Relaxed structures: Pnma GdGaO3(001) on Fm-3m PoO2(110)

1 cell of GdGaO3(001) on 2 of PoO2(110), with [100] along [001]; the film is strained by +1.5% and −1.6% in the plane and +0.1% along its normal. The learned potential PET-MAD placed the film on the substrate, for up to three pairs of terminations. DFT then relaxed up to 6 Å on each side of the interface, with the rest of the substrate held and the rest of the film rigid, and the same atoms of each slab alone.

The strained slab of Pnma GdGaO3(001) alone (14 Ga, 14 Gd and 42 O atoms), relaxed in r2SCAN+rVV10:
70
Lattice="0 5.4389 0 -7.6918 0 0 0 0 30.72" pbc="T T F"
O -3.714 3.779 6.546
O -0.193 3.777 6.548
O -5.799 0.02 7.039
Gd -1.955 2.71 7.346
Gd -5.798 3.136 7.378
Ga -7.688 5.403 7.49
Ga -3.91 5.404 7.489
O -1.953 0.376 7.687
O -7.36 1.693 8.44
O -4.237 1.694 8.44
O -7.38 4.469 9.132
O -4.215 4.468 9.131
O -1.951 3.01 9.537
Gd -5.797 0.442 9.948
Ga -3.878 2.817 10.072
Ga -0.027 2.816 10.065
Gd -1.955 5.247 10.137
O -5.8 2.66 10.566
O -3.462 1.22 11.121
O -0.443 1.219 11.126
O -3.453 3.931 11.663
O -0.447 3.933 11.662
O -5.789 5.373 12.168
Gd -1.948 2.502 12.616
Ga -3.881 0.113 12.706
Ga -0.036 0.112 12.707
Gd -5.814 3.162 12.798
O -1.973 0.289 13.243
O -7.325 1.724 13.769
O -4.321 1.766 13.757
O -7.325 4.443 14.29
O -4.319 4.487 14.304
O -1.973 3.006 14.816
Gd -5.813 0.443 15.262
Ga -3.882 2.833 15.354
Ga -0.036 2.831 15.353
Gd -1.949 5.222 15.442
O -5.789 2.655 15.891
O -3.444 1.177 16.402
O -0.437 1.221 16.417
O -3.442 3.898 16.95
O -0.439 3.94 16.935
O -5.789 5.373 17.461
Gd -1.948 2.502 17.909
Ga -3.881 0.113 17.999
Ga -0.036 0.112 18
Gd -5.814 3.162 18.09
O -1.973 0.289 18.536
O -4.321 1.766 19.05
O -7.325 1.724 19.062
O -7.283 4.439 19.57
O -4.334 4.459 19.582
O -1.967 3.041 20.08
Gd -5.813 0.438 20.538
Ga -3.884 2.857 20.636
Ga -0.055 2.852 20.643
Gd -1.974 5.211 20.756
O -5.818 2.622 21.192
O -3.534 1.179 21.536
O -0.421 1.184 21.546
O -3.493 3.959 22.25
O -0.449 3.962 22.245
O -5.816 5.258 22.998
Ga -3.853 0.263 23.189
Ga -0.084 0.263 23.19
Gd -1.966 2.515 23.316
Gd -5.811 2.957 23.339
O -1.97 0.228 23.675
O -7.564 1.914 24.109
O -4.06 1.913 24.11
